Relaxed structures from a DFT study of B at the Σ5 (210)[001] symmetric tilt grain boundary in fcc Rh

They can include metastable forms and reference structures, such as a clean host or a free molecule. Learned potentials proposed many of the starting structures, and made any amorphous part.

A periodic cell (BRh150), relaxed in r2SCAN with the first 25 atoms held:
151
Lattice="9.5015 -4.2492 0 0 8.4984 0 0 0 26.248" pbc="T T T"
Rh 6.651 -1.635 1.146
Rh 0.95 2.614 1.146
Rh 4.751 2.614 1.146
Rh 8.551 2.614 1.146
Rh 2.85 6.863 1.146
Rh 8.551 -3.368 1.787
Rh 2.85 0.881 1.787
Rh 6.651 0.881 1.787
Rh 0.95 5.13 1.787
Rh 4.751 5.13 1.787
Rh 8.551 -3.421 24.378
Rh 2.85 0.828 24.378
Rh 6.651 0.828 24.378
Rh 0.95 5.077 24.378
Rh 4.751 5.077 24.378
Rh 6.651 -1.704 25.025
Rh 0.95 2.545 25.025
Rh 4.751 2.545 25.025
Rh 8.551 2.545 25.025
Rh 2.85 6.794 25.025
Rh 0.95 0.021 26.214
Rh 4.751 0.021 26.214
Rh 8.551 0.021 26.214
Rh 2.85 4.27 26.214
Rh 6.651 4.27 26.214
Rh 4.751 -0.817 2.687
Rh 8.551 -0.819 2.688
Rh 2.851 3.432 2.688
Rh 6.652 3.433 2.687
Rh 0.95 7.682 2.687
Rh 6.65 -2.541 3.572
Rh 0.951 1.709 3.573
Rh 4.75 1.71 3.571
Rh 8.551 1.711 3.57
Rh 2.85 5.959 3.571
Rh 2.849 0.027 4.371
Rh 6.649 0.027 4.366
Rh 0.951 4.277 4.366
Rh 4.751 4.276 4.371
Rh 8.551 4.277 4.373
Rh 4.747 -1.676 5.236
Rh 8.551 -1.673 5.238
Rh 2.853 2.573 5.235
Rh 6.649 2.574 5.235
Rh 0.951 6.823 5.235
Rh 0.955 0.876 6.121
Rh 4.751 0.881 6.114
Rh 8.552 0.88 6.094
Rh 2.85 5.13 6.114
Rh 6.647 5.126 6.121
Rh 2.849 -0.812 6.904
Rh 6.639 -0.806 6.892
Rh 0.962 3.443 6.892
Rh 4.752 3.437 6.904
Rh 8.551 3.432 6.907
Rh 8.552 -2.547 7.749
Rh 2.859 1.732 7.771
Rh 6.641 1.739 7.786
Rh 0.962 5.989 7.786
Rh 4.744 5.982 7.771
Rh 8.552 0.124 8.614
Rh 2.859 4.299 8.65
Rh 0.966 0.015 8.662
Rh 4.743 0.05 8.65
Rh 6.636 4.264 8.662
Rh 6.527 -1.65 9.477
Rh 1.075 2.6 9.477
Rh 4.743 2.592 9.464
Rh 8.551 2.593 9.452
Rh 2.859 6.842 9.464
B 8.552 -1.638 9.651
Rh 2.857 0.858 10.351
Rh 6.647 0.89 10.368
Rh 0.954 5.14 10.368
Rh 4.744 5.107 10.352
Rh 8.551 -3.504 10.466
Rh 4.748 -0.824 11.276
Rh 2.854 3.425 11.276
Rh 6.615 3.413 11.278
Rh 0.986 7.662 11.278
Rh 8.552 -0.805 11.512
Rh 6.6 -2.565 11.943
Rh 1.002 1.684 11.943
Rh 4.739 1.697 11.917
Rh 8.552 1.736 11.914
Rh 2.863 5.946 11.917
Rh 2.856 -0.029 13.114
Rh 6.597 -0.001 13.132
Rh 1.007 4.248 13.133
Rh 4.748 4.221 13.115
Rh 8.553 4.221 13.127
Rh 6.651 -2.605 14.301
Rh 0.949 1.644 14.301
Rh 4.743 1.648 14.292
Rh 8.551 1.645 14.285
Rh 2.858 5.898 14.292
Rh 4.751 -0.875 14.933
Rh 8.552 -0.875 14.907
Rh 2.852 3.375 14.933
Rh 6.651 3.372 14.933
Rh 0.953 7.621 14.933
Rh 8.551 -3.426 15.84
Rh 2.851 0.821 15.839
Rh 6.651 0.826 15.834
Rh 0.95 5.075 15.834
Rh 4.75 5.07 15.84
Rh 6.655 -1.701 16.722
Rh 0.946 2.548 16.721
Rh 4.751 2.545 16.721
Rh 8.551 2.545 16.718
Rh 2.85 6.794 16.721
Rh 0.951 -0.021 17.518
Rh 4.752 -0.021 17.519
Rh 8.552 -0.018 17.514
Rh 2.85 4.228 17.519
Rh 6.652 4.228 17.518
Rh 8.552 -2.565 18.388
Rh 2.849 1.684 18.385
Rh 6.652 1.683 18.386
Rh 0.949 5.932 18.386
Rh 4.753 5.933 18.386
Rh 2.851 -0.871 19.264
Rh 6.651 -0.87 19.265
Rh 0.95 3.379 19.264
Rh 4.751 3.378 19.263
Rh 8.552 3.378 19.264
Rh 0.95 0.817 20.048
Rh 4.751 0.817 20.047
Rh 8.552 0.817 20.048
Rh 2.851 5.066 20.047
Rh 6.652 5.066 20.048
Rh 4.751 -1.735 20.93
Rh 8.552 -1.734 20.93
Rh 2.851 2.514 20.93
Rh 6.651 2.515 20.93
Rh 0.951 6.764 20.93
Rh 2.851 -0.033 21.797
Rh 6.651 -0.032 21.797
Rh 0.95 4.217 21.797
Rh 4.751 4.217 21.797
Rh 8.551 4.217 21.796
Rh 6.651 -2.599 22.59
Rh 0.951 1.65 22.59
Rh 4.751 1.651 22.59
Rh 8.552 1.65 22.59
Rh 2.851 5.9 22.59
Rh 4.751 -0.872 23.48
Rh 8.552 -0.872 23.479
Rh 2.851 3.378 23.48
Rh 6.652 3.377 23.479
Rh 0.95 7.627 23.479

A periodic cell (BRh149), relaxed in r2SCAN with the first 25 atoms held:
150
Lattice="9.5015 -4.2492 0 0 8.4984 0 0 0 26.248" pbc="T T T"
Rh 6.651 -1.635 1.146
Rh 0.95 2.614 1.146
Rh 4.751 2.614 1.146
Rh 8.551 2.614 1.146
Rh 2.85 6.863 1.146
Rh 8.551 -3.368 1.787
Rh 2.85 0.881 1.787
Rh 6.651 0.881 1.787
Rh 0.95 5.13 1.787
Rh 4.751 5.13 1.787
Rh 8.551 -3.421 24.378
Rh 2.85 0.828 24.378
Rh 6.651 0.828 24.378
Rh 0.95 5.077 24.378
Rh 4.751 5.077 24.378
Rh 6.651 -1.704 25.025
Rh 0.95 2.545 25.025
Rh 4.751 2.545 25.025
Rh 8.551 2.545 25.025
Rh 2.85 6.794 25.025
Rh 0.95 0.021 26.214
Rh 4.751 0.021 26.214
Rh 8.551 0.021 26.214
Rh 2.85 4.27 26.214
Rh 6.651 4.27 26.214
Rh 4.75 -0.811 2.7
Rh 8.552 -0.813 2.707
Rh 2.85 3.437 2.707
Rh 6.652 3.438 2.701
Rh 0.95 7.686 2.701
Rh 6.651 -2.527 3.589
Rh 0.95 1.72 3.591
Rh 4.751 1.722 3.589
Rh 8.552 1.719 3.592
Rh 2.849 5.968 3.592
Rh 2.849 0.041 4.391
Rh 6.649 0.039 4.394
Rh 0.95 4.283 4.411
Rh 4.752 4.289 4.394
Rh 8.552 4.29 4.391
Rh 4.749 -1.66 5.263
Rh 8.548 -1.662 5.273
Rh 2.852 2.588 5.273
Rh 6.652 2.589 5.263
Rh 0.95 6.839 5.263
Rh 4.748 0.901 6.149
Rh 6.654 5.15 6.148
Rh 0.951 0.9 6.154
Rh 8.55 0.894 6.154
Rh 2.853 5.144 6.154
Rh 2.848 -0.786 6.934
Rh 6.643 -0.786 6.945
Rh 4.758 3.463 6.944
Rh 8.554 3.463 6.933
Rh 0.95 3.454 6.962
Rh 8.559 -2.484 7.842
Rh 2.844 1.765 7.842
Rh 6.655 1.768 7.817
Rh 0.951 6.018 7.817
Rh 4.747 6.016 7.817
Rh 0.95 0.081 8.718
Rh 4.737 0.072 8.692
Rh 8.555 0.055 8.711
Rh 2.846 4.304 8.711
Rh 6.665 4.321 8.692
Rh 6.654 -1.616 9.488
Rh 4.748 2.633 9.488
Rh 8.561 2.645 9.482
Rh 2.841 6.895 9.482
Rh 0.951 2.621 9.56
Rh 8.598 -3.323 10.445
Rh 2.803 0.927 10.445
Rh 6.654 0.909 10.364
Rh 0.95 5.162 10.368
Rh 4.747 5.158 10.364
Rh 4.75 -0.787 11.267
Rh 8.577 -0.809 11.338
Rh 2.825 3.44 11.338
Rh 6.651 3.463 11.267
Rh 0.95 7.747 11.322
Rh 6.645 -2.493 11.91
Rh 4.757 1.756 11.91
Rh 8.544 1.755 11.903
Rh 2.859 6.003 11.903
Rh 0.95 1.774 12.596
Rh 2.908 -0.024 13.078
Rh 6.626 0.007 13.092
Rh 8.494 4.225 13.078
Rh 4.776 4.257 13.091
Rh 0.951 4.42 13.052
Rh 6.638 -2.632 14.271
Rh 4.761 1.617 14.271
Rh 8.533 1.638 14.272
Rh 2.867 5.888 14.272
B 0.947 1.399 14.633
Rh 8.61 -0.934 14.753
Rh 2.793 3.317 14.755
Rh 0.95 7.647 14.837
Rh 4.756 -0.887 14.915
Rh 6.646 3.362 14.915
Rh 8.604 -3.428 15.713
Rh 2.794 0.822 15.713
Rh 6.666 0.79 15.8
Rh 4.734 5.04 15.8
Rh 0.95 5.05 15.786
Rh 0.949 2.511 16.568
Rh 6.659 -1.736 16.677
Rh 4.743 2.514 16.677
Rh 8.557 2.535 16.679
Rh 2.843 6.785 16.679
Rh 8.563 -0.057 17.451
Rh 0.95 -0.032 17.463
Rh 4.753 -0.04 17.491
Rh 2.838 4.192 17.451
Rh 6.648 4.21 17.492
Rh 8.559 -2.583 18.328
Rh 2.842 1.667 18.328
Rh 6.655 1.669 18.349
Rh 0.95 5.913 18.344
Rh 4.746 5.918 18.349
Rh 2.847 -0.881 19.228
Rh 6.649 -0.887 19.218
Rh 0.949 3.362 19.218
Rh 4.751 3.362 19.218
Rh 8.554 3.368 19.228
Rh 0.95 0.811 20.01
Rh 4.748 0.806 20.018
Rh 8.548 0.802 20.006
Rh 2.854 5.051 20.007
Rh 6.653 5.055 20.018
Rh 4.75 -1.743 20.905
Rh 8.548 -1.743 20.895
Rh 2.855 2.506 20.895
Rh 6.652 2.506 20.905
Rh 0.95 6.756 20.901
Rh 2.849 -0.037 21.776
Rh 6.649 -0.039 21.773
Rh 0.95 4.207 21.765
Rh 4.751 4.21 21.773
Rh 8.552 4.212 21.776
Rh 6.651 -2.603 22.575
Rh 0.951 1.645 22.574
Rh 4.751 1.647 22.576
Rh 8.551 1.645 22.57
Rh 2.851 5.895 22.57
Rh 4.751 -0.875 23.465
Rh 8.552 -0.878 23.46
Rh 2.851 3.371 23.46
Rh 6.651 3.373 23.465
Rh 0.95 7.622 23.464

A slab (BRh150, net moment 7.9 μB), relaxed in r2SCAN with the first 25 atoms held:
151
Lattice="9.5015 -4.2492 0 0 8.4984 0 0 0 37.74" pbc="T T F"
Rh 8.548 -3.457 17.471
Rh 2.847 0.792 17.471
Rh 6.647 0.792 17.471
Rh 0.946 5.041 17.471
Rh 4.747 5.041 17.471
Rh 6.647 -1.758 18.122
Rh 0.947 2.491 18.122
Rh 4.747 2.491 18.122
Rh 8.548 2.491 18.122
Rh 2.847 6.74 18.122
Rh 0.947 0.028 19.313
Rh 4.747 0.028 19.313
Rh 8.548 0.028 19.313
Rh 2.847 4.278 19.313
Rh 6.647 4.278 19.313
Rh 6.647 -1.56 20.485
Rh 0.947 2.688 20.485
Rh 4.747 2.688 20.485
Rh 8.548 2.688 20.485
Rh 2.847 6.938 20.485
Rh 8.548 -3.306 21.118
Rh 2.847 0.943 21.118
Rh 6.647 0.943 21.118
Rh 0.946 5.192 21.118
Rh 4.747 5.192 21.118
Rh 2.844 -0.163 6.376
Rh 6.666 -0.098 6.487
Rh 0.898 4.225 6.477
Rh 4.793 4.226 6.476
Rh 8.525 4.151 6.487
B 2.845 1.805 6.74
Rh 0.852 1.629 7.163
Rh 4.838 1.629 7.163
Rh 6.657 -2.636 7.262
Rh 8.535 1.613 7.262
Rh 2.846 5.842 7.275
Rh 4.743 -0.962 7.996
Rh 8.544 -0.952 8.034
Rh 6.646 3.298 8.033
Rh 2.845 3.37 8.03
Rh 0.946 7.537 7.996
Rh 8.545 -3.475 8.934
Rh 2.845 0.775 8.904
Rh 6.647 0.775 8.933
Rh 0.939 5.033 8.932
Rh 4.752 5.033 8.933
Rh 6.644 -1.752 9.778
Rh 0.939 2.491 9.779
Rh 4.752 2.492 9.779
Rh 8.548 2.497 9.779
Rh 2.845 6.743 9.773
Rh 0.951 -0.07 10.579
Rh 4.74 -0.07 10.579
Rh 8.551 -0.07 10.607
Rh 2.845 4.178 10.62
Rh 6.641 4.18 10.607
Rh 2.846 1.624 11.442
Rh 8.547 -2.626 11.457
Rh 6.646 1.623 11.457
Rh 0.947 5.879 11.464
Rh 4.744 5.879 11.464
Rh 2.846 -0.93 12.317
Rh 6.644 -0.93 12.318
Rh 0.945 3.32 12.318
Rh 4.748 3.32 12.319
Rh 8.55 3.319 12.318
Rh 0.947 0.76 13.124
Rh 4.745 0.76 13.124
Rh 8.546 0.762 13.131
Rh 2.846 5.014 13.142
Rh 6.648 5.012 13.13
Rh 4.747 -1.779 14.02
Rh 8.546 -1.782 14.018
Rh 2.846 2.465 14.01
Rh 6.648 2.467 14.018
Rh 0.946 6.72 14.02
Rh 2.847 -0.081 14.872
Rh 6.648 -0.081 14.873
Rh 0.948 4.165 14.872
Rh 4.747 4.165 14.871
Rh 8.548 4.168 14.873
Rh 6.646 -2.648 15.672
Rh 0.945 1.6 15.67
Rh 4.747 1.6 15.67
Rh 8.548 1.601 15.672
Rh 2.846 5.85 15.673
Rh 4.747 -0.912 16.568
Rh 8.548 -0.913 16.567
Rh 2.848 3.335 16.566
Rh 6.648 3.337 16.567
Rh 0.947 7.586 16.569
Rh 4.747 -0.757 22.038
Rh 8.548 -0.757 22.037
Rh 2.847 3.493 22.038
Rh 6.648 3.493 22.037
Rh 0.947 7.742 22.038
Rh 6.648 -2.474 22.91
Rh 0.947 1.775 22.91
Rh 4.747 1.775 22.91
Rh 8.548 1.775 22.91
Rh 2.847 6.025 22.91
Rh 2.847 0.09 23.712
Rh 6.648 0.09 23.712
Rh 0.947 4.339 23.712
Rh 4.747 4.339 23.712
Rh 8.548 4.339 23.712
Rh 4.747 -1.618 24.595
Rh 8.547 -1.618 24.595
Rh 2.846 2.631 24.595
Rh 6.647 2.631 24.595
Rh 0.946 6.881 24.595
Rh 0.947 0.937 25.454
Rh 4.747 0.937 25.454
Rh 8.548 0.937 25.454
Rh 2.847 5.186 25.453
Rh 6.648 5.186 25.454
Rh 2.846 -0.752 26.27
Rh 6.647 -0.752 26.27
Rh 0.946 3.497 26.27
Rh 4.746 3.497 26.27
Rh 8.547 3.497 26.27
Rh 8.547 -2.447 27.141
Rh 2.846 1.802 27.141
Rh 6.647 1.802 27.141
Rh 0.946 6.051 27.141
Rh 4.747 6.051 27.141
Rh 0.945 0.113 27.977
Rh 4.746 0.113 27.977
Rh 8.547 0.113 27.976
Rh 2.846 4.362 27.977
Rh 6.646 4.362 27.977
Rh 6.646 -1.593 28.813
Rh 0.946 2.657 28.813
Rh 4.746 2.657 28.813
Rh 8.547 2.657 28.813
Rh 2.846 6.906 28.813
Rh 8.546 -3.331 29.725
Rh 2.845 0.918 29.725
Rh 6.646 0.918 29.725
Rh 0.945 5.167 29.725
Rh 4.745 5.167 29.725
Rh 4.746 -0.764 30.488
Rh 8.547 -0.764 30.488
Rh 2.846 3.486 30.488
Rh 6.646 3.486 30.488
Rh 0.946 7.735 30.488
Rh 6.647 -2.457 31.246
Rh 0.946 1.792 31.246
Rh 4.747 1.792 31.246
Rh 8.547 1.792 31.246
Rh 2.846 6.041 31.246

A slab (BRh149, net moment 8.7 μB), relaxed in r2SCAN with the first 25 atoms held:
150
Lattice="9.5015 -4.2492 0 0 8.4984 0 0 0 37.74" pbc="T T F"
Rh 8.548 -3.457 17.471
Rh 2.847 0.792 17.471
Rh 6.647 0.792 17.471
Rh 0.946 5.041 17.471
Rh 4.747 5.041 17.471
Rh 6.647 -1.758 18.122
Rh 0.947 2.491 18.122
Rh 4.747 2.491 18.122
Rh 8.548 2.491 18.122
Rh 2.847 6.74 18.122
Rh 0.947 0.028 19.313
Rh 4.747 0.028 19.313
Rh 8.548 0.028 19.313
Rh 2.847 4.278 19.313
Rh 6.647 4.278 19.313
Rh 6.647 -1.56 20.485
Rh 0.947 2.688 20.485
Rh 4.747 2.688 20.485
Rh 8.548 2.688 20.485
Rh 2.847 6.938 20.485
Rh 8.548 -3.306 21.118
Rh 2.847 0.943 21.118
Rh 6.647 0.943 21.118
Rh 0.946 5.192 21.118
Rh 4.747 5.192 21.118
Rh 2.845 -0.076 6.495
Rh 6.646 -0.076 6.495
Rh 0.945 4.173 6.495
Rh 4.746 4.173 6.495
Rh 8.546 4.173 6.495
Rh 6.646 -2.636 7.257
Rh 0.945 1.614 7.257
Rh 4.745 1.614 7.257
Rh 8.546 1.614 7.257
Rh 2.845 5.863 7.257
Rh 4.745 -0.954 8.013
Rh 8.545 -0.954 8.013
Rh 2.845 3.295 8.013
Rh 6.645 3.295 8.013
Rh 0.944 7.544 8.013
Rh 8.546 -3.464 8.924
Rh 2.845 0.785 8.924
Rh 6.646 0.785 8.924
Rh 0.945 5.034 8.924
Rh 4.745 5.034 8.924
Rh 6.646 -1.754 9.776
Rh 0.945 2.495 9.776
Rh 4.745 2.495 9.776
Rh 8.546 2.495 9.776
Rh 2.845 6.744 9.776
Rh 0.945 -0.071 10.595
Rh 4.746 -0.071 10.595
Rh 8.547 -0.071 10.595
Rh 2.846 4.178 10.595
Rh 6.646 4.178 10.595
Rh 8.546 -2.624 11.459
Rh 2.845 1.626 11.459
Rh 6.646 1.625 11.459
Rh 0.945 5.875 11.459
Rh 4.746 5.875 11.459
Rh 2.846 -0.932 12.317
Rh 6.647 -0.931 12.317
Rh 0.946 3.318 12.317
Rh 4.747 3.318 12.317
Rh 8.547 3.318 12.317
Rh 0.946 0.76 13.127
Rh 4.746 0.76 13.127
Rh 8.547 0.76 13.127
Rh 2.846 5.009 13.127
Rh 6.646 5.01 13.127
Rh 4.747 -1.781 14.018
Rh 8.547 -1.781 14.018
Rh 2.846 2.468 14.018
Rh 6.647 2.468 14.018
Rh 0.946 6.717 14.018
Rh 2.847 -0.083 14.872
Rh 6.648 -0.083 14.872
Rh 0.947 4.167 14.872
Rh 4.748 4.167 14.872
Rh 8.548 4.167 14.872
Rh 6.647 -2.648 15.671
Rh 0.946 1.601 15.671
Rh 4.747 1.601 15.671
Rh 8.547 1.601 15.67
Rh 2.846 5.85 15.67
Rh 4.747 -0.913 16.567
Rh 8.548 -0.913 16.567
Rh 2.847 3.337 16.567
Rh 6.648 3.337 16.567
Rh 0.947 7.586 16.567
Rh 4.748 -0.755 22.035
Rh 8.548 -0.756 22.037
Rh 2.847 3.493 22.037
Rh 6.647 3.495 22.036
Rh 0.947 7.742 22.038
Rh 6.647 -2.473 22.908
Rh 0.946 1.774 22.908
Rh 4.748 1.776 22.908
Rh 8.547 1.777 22.909
Rh 2.848 6.027 22.908
Rh 2.846 0.091 23.713
Rh 6.647 0.091 23.711
Rh 0.947 4.341 23.715
Rh 4.748 4.341 23.711
Rh 8.548 4.341 23.712
Rh 4.743 -1.614 24.591
Rh 8.544 -1.614 24.593
Rh 2.85 2.635 24.593
Rh 6.65 2.635 24.591
Rh 0.946 6.885 24.595
Rh 4.746 0.94 25.448
Rh 6.649 5.189 25.448
Rh 0.947 0.944 25.462
Rh 8.546 0.94 25.456
Rh 2.848 5.189 25.456
Rh 0.946 3.5 26.244
Rh 2.838 -0.748 26.282
Rh 6.647 -0.749 26.271
Rh 4.745 3.501 26.271
Rh 8.555 3.501 26.281
Rh 8.545 -2.441 27.134
Rh 2.849 1.808 27.134
Rh 6.648 1.806 27.131
Rh 0.946 6.056 27.146
Rh 4.745 6.055 27.13
Rh 0.945 0.117 27.999
Rh 4.747 0.104 27.954
Rh 8.55 0.107 27.98
Rh 2.842 4.358 27.98
Rh 6.646 4.353 27.954
Rh 6.639 -1.608 28.808
Rh 4.753 2.642 28.808
Rh 8.54 2.649 28.819
Rh 2.853 6.898 28.819
Rh 0.946 2.708 28.855
Rh 6.633 0.914 29.703
Rh 0.945 5.141 29.725
Rh 4.759 5.164 29.703
Rh 8.487 -3.311 29.778
Rh 2.906 0.94 29.778
B 0.946 1.142 30.172
Rh 4.748 -0.77 30.495
Rh 8.475 -0.732 30.491
Rh 2.917 3.519 30.492
Rh 6.645 3.479 30.495
Rh 0.945 7.643 30.567
Rh 6.599 -2.44 31.268
Rh 4.794 1.81 31.268
Rh 8.518 1.781 31.254
Rh 2.875 6.03 31.254

A slab (Rh149, net moment 8 μB), relaxed in r2SCAN with the first 25 atoms held:
149
Lattice="9.5015 -4.2492 0 0 8.4984 0 0 0 37.74" pbc="T T F"
Rh 8.548 -3.457 17.471
Rh 2.847 0.792 17.471
Rh 6.647 0.792 17.471
Rh 0.947 5.041 17.471
Rh 4.747 5.041 17.471
Rh 6.647 -1.758 18.122
Rh 0.947 2.491 18.122
Rh 4.747 2.491 18.122
Rh 8.548 2.491 18.122
Rh 2.847 6.74 18.122
Rh 0.947 0.028 19.313
Rh 4.747 0.028 19.313
Rh 8.548 0.028 19.313
Rh 2.847 4.277 19.313
Rh 6.647 4.277 19.313
Rh 6.647 -1.561 20.485
Rh 0.947 2.688 20.485
Rh 4.747 2.688 20.485
Rh 8.548 2.688 20.485
Rh 2.847 6.938 20.485
Rh 8.548 -3.307 21.119
Rh 2.847 0.943 21.119
Rh 6.647 0.943 21.119
Rh 0.947 5.192 21.119
Rh 4.747 5.192 21.119
Rh 2.846 -0.076 6.493
Rh 6.646 -0.075 6.493
Rh 0.945 4.174 6.493
Rh 4.746 4.174 6.493
Rh 8.547 4.173 6.493
Rh 6.646 -2.635 7.256
Rh 0.945 1.614 7.256
Rh 4.746 1.614 7.256
Rh 8.546 1.614 7.256
Rh 2.845 5.863 7.256
Rh 4.745 -0.954 8.011
Rh 8.546 -0.954 8.011
Rh 2.845 3.295 8.012
Rh 6.645 3.295 8.011
Rh 0.944 7.544 8.011
Rh 8.546 -3.464 8.923
Rh 2.845 0.785 8.923
Rh 6.646 0.785 8.923
Rh 0.945 5.034 8.923
Rh 4.746 5.034 8.923
Rh 6.646 -1.754 9.775
Rh 0.945 2.495 9.775
Rh 4.746 2.495 9.775
Rh 8.546 2.495 9.775
Rh 2.845 6.744 9.775
Rh 0.946 -0.071 10.595
Rh 4.746 -0.071 10.594
Rh 8.547 -0.071 10.595
Rh 2.846 4.179 10.595
Rh 6.646 4.179 10.594
Rh 8.547 -2.624 11.459
Rh 2.846 1.626 11.459
Rh 6.646 1.626 11.459
Rh 0.945 5.875 11.459
Rh 4.746 5.875 11.459
Rh 2.846 -0.931 12.316
Rh 6.647 -0.931 12.316
Rh 0.946 3.318 12.316
Rh 4.747 3.318 12.316
Rh 8.547 3.318 12.316
Rh 0.946 0.76 13.126
Rh 4.746 0.76 13.126
Rh 8.547 0.76 13.127
Rh 2.846 5.01 13.127
Rh 6.647 5.01 13.127
Rh 4.747 -1.781 14.017
Rh 8.547 -1.781 14.017
Rh 2.846 2.468 14.017
Rh 6.647 2.468 14.017
Rh 0.946 6.717 14.017
Rh 2.847 -0.083 14.871
Rh 6.648 -0.083 14.872
Rh 0.947 4.167 14.871
Rh 4.748 4.167 14.872
Rh 8.548 4.167 14.871
Rh 6.647 -2.648 15.67
Rh 0.946 1.601 15.67
Rh 4.747 1.601 15.67
Rh 8.547 1.601 15.67
Rh 2.846 5.85 15.67
Rh 4.747 -0.912 16.567
Rh 8.548 -0.913 16.567
Rh 2.847 3.337 16.567
Rh 6.648 3.337 16.567
Rh 0.947 7.586 16.567
Rh 4.747 -0.756 22.036
Rh 8.548 -0.756 22.038
Rh 2.847 3.494 22.038
Rh 6.648 3.494 22.036
Rh 0.947 7.74 22.038
Rh 6.648 -2.473 22.909
Rh 0.947 1.775 22.906
Rh 4.747 1.777 22.909
Rh 8.548 1.775 22.908
Rh 2.847 6.024 22.908
Rh 2.847 0.091 23.711
Rh 6.648 0.089 23.712
Rh 0.947 4.334 23.728
Rh 4.747 4.339 23.712
Rh 8.548 4.341 23.711
Rh 4.746 -1.617 24.59
Rh 8.543 -1.619 24.599
Rh 2.85 2.631 24.599
Rh 6.649 2.632 24.59
Rh 0.946 6.883 24.592
Rh 4.744 0.94 25.448
Rh 6.651 5.189 25.448
Rh 0.947 0.941 25.452
Rh 8.543 0.934 25.456
Rh 2.851 5.184 25.457
Rh 2.843 -0.75 26.267
Rh 6.639 -0.748 26.279
Rh 0.946 3.498 26.265
Rh 4.755 3.502 26.279
Rh 8.55 3.499 26.267
Rh 6.648 1.805 27.132
Rh 0.946 6.052 27.133
Rh 4.745 6.054 27.131
Rh 8.554 -2.445 27.151
Rh 2.839 1.804 27.151
Rh 0.946 0.125 27.983
Rh 4.742 0.114 27.969
Rh 8.551 0.105 27.976
Rh 2.841 4.355 27.976
Rh 6.65 4.363 27.969
Rh 6.634 -1.603 28.807
Rh 4.758 2.647 28.807
Rh 8.549 2.66 28.806
Rh 2.845 6.909 28.805
Rh 0.946 2.652 28.861
Rh 8.583 -3.313 29.726
Rh 2.808 0.937 29.725
Rh 6.642 0.919 29.71
Rh 0.944 5.147 29.722
Rh 4.75 5.168 29.71
Rh 0.946 7.699 30.441
Rh 4.736 -0.758 30.485
Rh 8.514 -0.758 30.459
Rh 2.878 3.492 30.459
Rh 6.657 3.491 30.485
Rh 6.649 -2.466 31.222
Rh 4.744 1.783 31.222
Rh 8.537 1.793 31.235
Rh 2.856 6.042 31.234
